Relaxed structures from a DFT study of CH4 adsorbed on Si(110), with one H on each top Si atom

They can include metastable forms and reference structures, such as a clean host or a free molecule. Learned potentials proposed many of the starting structures, and made any amorphous part.

A slab (CH28Si60), relaxed in r2SCAN+rVV10 with the first 24 atoms held:
89
Lattice="11.531 0 0 0 10.8715 0 0 0 27" pbc="T T F"
H 0 0.874 5
H 3.844 0.874 5
H 7.687 0.874 5
H 1.922 3.203 5
H 5.766 3.203 5
H 9.609 3.203 5
H 0 6.309 5
H 3.844 6.309 5
H 7.687 6.309 5
H 1.922 8.639 5
H 5.766 8.639 5
H 9.609 8.639 5
Si 0 0 6.214
Si 3.844 0 6.214
Si 7.687 0 6.214
Si 1.922 4.077 6.214
Si 5.766 4.077 6.214
Si 9.609 4.077 6.214
Si 0 5.436 6.214
Si 3.844 5.436 6.214
Si 7.687 5.436 6.214
Si 1.922 9.513 6.214
Si 5.766 9.513 6.214
Si 9.609 9.513 6.214
Si 0 1.359 8.129
Si 3.844 1.359 8.129
Si 7.687 1.359 8.129
Si 1.922 2.718 8.129
Si 5.766 2.718 8.129
Si 9.609 2.717 8.128
Si 0 6.796 8.128
Si 3.844 6.795 8.129
Si 7.687 6.796 8.128
Si 1.922 8.154 8.129
Si 5.766 8.154 8.129
Si 9.609 8.154 8.129
Si 0 0.001 10.049
Si 3.844 0 10.048
Si 7.688 0.001 10.049
Si 1.922 4.077 10.048
Si 5.766 4.077 10.048
Si 9.609 4.077 10.046
Si 0 5.436 10.045
Si 3.844 5.436 10.048
Si 7.687 5.435 10.045
Si 1.921 9.513 10.048
Si 5.766 9.513 10.048
Si 9.609 9.513 10.048
Si 3.844 1.359 11.968
Si 7.689 1.361 11.969
Si 11.529 1.361 11.969
Si 1.921 2.718 11.968
Si 5.766 2.718 11.968
Si 9.609 2.724 11.969
Si 0 6.793 11.965
Si 3.844 6.795 11.968
Si 7.687 6.793 11.965
Si 1.921 8.153 11.967
Si 5.766 8.153 11.967
Si 9.609 8.153 11.966
Si 1.922 4.086 13.878
Si 5.766 4.086 13.878
Si 9.609 4.089 13.883
Si 0.002 5.43 13.878
Si 3.844 5.428 13.879
Si 7.685 5.43 13.878
Si 1.921 9.521 13.878
Si 5.766 9.521 13.878
Si 9.609 9.519 13.878
Si -0.001 10.863 13.879
Si 3.844 10.863 13.878
Si 7.688 10.863 13.879
H 3.844 0.865 15.091
H 7.689 0.864 15.093
H 11.529 0.864 15.093
H 1.921 3.213 15.092
H 5.767 3.213 15.092
H 9.609 3.202 15.085
H 0.013 6.314 15.083
H 3.844 6.301 15.092
H 7.674 6.314 15.083
H 1.921 8.648 15.092
H 5.766 8.648 15.092
H 9.609 8.643 15.091
H 9.608 6.189 16.979
H 8.721 4.707 17.398
H 10.498 4.71 17.4
C 9.608 5.302 17.608
H 9.606 5.599 18.655

A slab (CH28Si60), relaxed in r2SCAN+rVV10 with the first 24 atoms held:
89
Lattice="11.531 0 0 0 10.8715 0 0 0 27" pbc="T T F"
H 0 0.874 5
H 3.844 0.874 5
H 7.687 0.874 5
H 1.922 3.203 5
H 5.766 3.203 5
H 9.609 3.203 5
H 0 6.309 5
H 3.844 6.309 5
H 7.687 6.309 5
H 1.922 8.639 5
H 5.766 8.639 5
H 9.609 8.639 5
Si 0 0 6.214
Si 3.844 0 6.214
Si 7.687 0 6.214
Si 1.922 4.077 6.214
Si 5.766 4.077 6.214
Si 9.609 4.077 6.214
Si 0 5.436 6.214
Si 3.844 5.436 6.214
Si 7.687 5.436 6.214
Si 1.922 9.513 6.214
Si 5.766 9.513 6.214
Si 9.609 9.513 6.214
Si 0 1.36 8.127
Si 3.844 1.359 8.129
Si 7.687 1.359 8.129
Si 1.922 2.718 8.129
Si 5.766 2.718 8.129
Si 9.609 2.718 8.129
Si 0 6.795 8.129
Si 3.844 6.795 8.129
Si 7.687 6.795 8.129
Si 1.922 8.153 8.127
Si 5.766 8.153 8.129
Si 9.609 8.153 8.129
Si 3.844 0 10.048
Si 7.687 -0.001 10.048
Si 1.922 4.077 10.048
Si 5.765 4.076 10.049
Si 9.608 4.076 10.048
Si -0.001 5.435 10.048
Si 3.844 5.435 10.048
Si 7.687 5.436 10.048
Si 1.922 9.513 10.044
Si 5.765 9.512 10.048
Si 9.609 9.512 10.048
Si -0.001 10.87 10.044
Si 0 1.355 11.964
Si 3.842 1.357 11.969
Si 7.687 1.358 11.968
Si 1.921 2.716 11.967
Si 5.764 2.716 11.968
Si 9.609 2.716 11.967
Si 0 6.794 11.967
Si 3.843 6.794 11.967
Si 7.687 6.795 11.968
Si 1.922 8.155 11.963
Si 5.765 8.153 11.968
Si 9.609 8.153 11.968
Si 1.921 4.083 13.879
Si 5.765 4.084 13.878
Si 9.609 4.084 13.878
Si 0 5.427 13.878
Si 3.842 5.426 13.878
Si 7.687 5.426 13.878
Si 1.92 9.516 13.876
Si 5.765 9.519 13.879
Si 9.61 9.521 13.879
Si 0 10.863 13.877
Si 3.841 10.86 13.88
Si 7.687 10.862 13.879
H 3.84 0.863 15.093
H 7.686 0.865 15.092
H 11.529 0.876 15.081
H 1.921 3.209 15.092
H 5.764 3.211 15.092
H 9.61 3.211 15.092
H 0 6.3 15.092
H 3.842 6.299 15.092
H 7.688 6.299 15.092
H 1.923 8.628 15.078
H 5.766 8.645 15.092
H 9.61 8.647 15.093
H 1.959 10.797 16.939
H 0.538 9.765 17.209
C 1.198 10.503 17.66
H 0.621 0.506 17.953
H 1.677 10.071 18.537

A slab (CH28Si60), relaxed in r2SCAN+rVV10 with the first 24 atoms held:
89
Lattice="11.531 0 0 0 10.8715 0 0 0 27" pbc="T T F"
H 0 0.874 5
H 3.844 0.874 5
H 7.687 0.874 5
H 1.922 3.203 5
H 5.766 3.203 5
H 9.609 3.203 5
H 0 6.309 5
H 3.844 6.309 5
H 7.687 6.309 5
H 1.922 8.639 5
H 5.766 8.639 5
H 9.609 8.639 5
Si 0 0 6.214
Si 3.844 0 6.214
Si 7.687 0 6.214
Si 1.922 4.077 6.214
Si 5.766 4.077 6.214
Si 9.609 4.077 6.214
Si 0 5.436 6.214
Si 3.844 5.436 6.214
Si 7.687 5.436 6.214
Si 1.922 9.513 6.214
Si 5.766 9.513 6.214
Si 9.609 9.513 6.214
Si 0 1.359 8.129
Si 3.844 1.359 8.128
Si 7.688 1.359 8.129
Si 1.922 2.718 8.128
Si 5.766 2.718 8.128
Si 9.609 2.718 8.129
Si 0 6.795 8.129
Si 3.844 6.796 8.128
Si 7.688 6.795 8.128
Si 1.922 8.154 8.129
Si 5.766 8.154 8.129
Si 9.609 8.154 8.129
Si 0 0 10.048
Si 3.844 0 10.048
Si 7.687 0 10.048
Si 1.922 4.077 10.046
Si 5.766 4.078 10.046
Si 9.61 4.077 10.048
Si 0 5.436 10.048
Si 3.844 5.436 10.047
Si 7.688 5.436 10.048
Si 1.922 9.513 10.048
Si 5.766 9.513 10.048
Si 9.61 9.513 10.048
Si 0.001 1.36 11.967
Si 3.844 1.361 11.966
Si 7.688 1.36 11.967
Si 1.922 2.72 11.966
Si 5.766 2.72 11.966
Si 9.61 2.719 11.968
Si 0.001 6.795 11.968
Si 3.844 6.793 11.968
Si 7.688 6.796 11.967
Si 1.923 8.154 11.968
Si 5.765 8.153 11.968
Si 9.61 8.155 11.968
Si 1.921 4.083 13.879
Si 5.768 4.085 13.878
Si 9.61 4.086 13.878
Si 0.001 5.428 13.878
Si 3.844 5.425 13.879
Si 7.689 5.429 13.878
Si 1.923 9.522 13.878
Si 5.766 9.522 13.878
Si 9.61 9.522 13.878
Si 0.001 10.864 13.878
Si 3.844 10.865 13.877
Si 7.688 10.864 13.878
H 0.002 0.867 15.092
H 3.844 0.869 15.089
H 7.687 0.866 15.092
H 1.913 3.203 15.086
H 5.777 3.205 15.086
H 9.61 3.213 15.092
H 0.001 6.302 15.091
H 3.844 6.308 15.086
H 7.689 6.303 15.091
H 1.923 8.649 15.092
H 5.765 8.65 15.092
H 9.61 8.649 15.092
H 3.87 2.708 16.972
H 3.794 4.478 17.091
C 3.693 3.546 17.643
H 2.687 3.476 18.052
H 4.419 3.524 18.453

A slab (CH28Si60), relaxed in r2SCAN+rVV10 with the first 24 atoms held:
89
Lattice="11.531 0 0 0 10.8715 0 0 0 27" pbc="T T F"
H 0 0.874 5
H 3.844 0.874 5
H 7.687 0.874 5
H 1.922 3.203 5
H 5.766 3.203 5
H 9.609 3.203 5
H 0 6.309 5
H 3.844 6.309 5
H 7.687 6.309 5
H 1.922 8.639 5
H 5.766 8.639 5
H 9.609 8.639 5
Si 0 0 6.214
Si 3.844 0 6.214
Si 7.687 0 6.214
Si 1.922 4.077 6.214
Si 5.766 4.077 6.214
Si 9.609 4.077 6.214
Si 0 5.436 6.214
Si 3.844 5.436 6.214
Si 7.687 5.436 6.214
Si 1.922 9.513 6.214
Si 5.766 9.513 6.214
Si 9.609 9.513 6.214
Si 0 1.359 8.129
Si 3.843 1.359 8.128
Si 7.687 1.359 8.129
Si 1.922 2.718 8.129
Si 5.765 2.718 8.129
Si 9.609 2.718 8.129
Si 0 6.795 8.128
Si 3.844 6.795 8.129
Si 7.687 6.796 8.127
Si 1.922 8.154 8.129
Si 5.765 8.154 8.129
Si 9.609 8.154 8.129
Si -0.001 0.002 10.049
Si 3.843 0.001 10.047
Si 7.688 0.002 10.049
Si 1.921 4.077 10.048
Si 5.765 4.077 10.048
Si 9.609 4.077 10.049
Si 0 5.436 10.046
Si 3.843 5.436 10.048
Si 7.687 5.435 10.044
Si 1.921 9.514 10.048
Si 5.765 9.514 10.048
Si 9.609 9.514 10.048
Si 3.843 1.359 11.968
Si 7.688 1.36 11.97
Si 11.529 1.36 11.97
Si 1.921 2.718 11.968
Si 5.765 2.718 11.968
Si 9.609 2.723 11.973
Si 0 6.795 11.965
Si 3.843 6.795 11.967
Si 7.686 6.795 11.961
Si 1.921 8.154 11.967
Si 5.765 8.154 11.966
Si 9.608 8.153 11.966
Si 1.922 4.085 13.878
Si 5.765 4.087 13.878
Si 9.607 4.093 13.885
Si 0.002 5.431 13.877
Si 3.843 5.428 13.878
Si 7.683 5.434 13.874
Si 1.921 9.521 13.878
Si 5.765 9.52 13.878
Si 9.608 9.518 13.879
Si 3.843 10.862 13.878
Si 7.688 10.862 13.879
Si 11.529 10.862 13.879
H 3.844 0.865 15.091
H 7.688 0.863 15.093
H 11.529 0.863 15.093
H 1.92 3.213 15.092
H 5.768 3.215 15.092
H 9.607 3.218 15.097
H 0.015 6.313 15.083
H 3.843 6.302 15.091
H 7.67 6.322 15.075
H 1.921 8.647 15.091
H 5.765 8.646 15.091
H 9.608 8.642 15.092
H 9.77 6.205 16.912
H 8.643 4.927 17.414
C 9.077 5.886 17.688
H 8.285 6.626 17.79
H 9.609 5.788 18.633
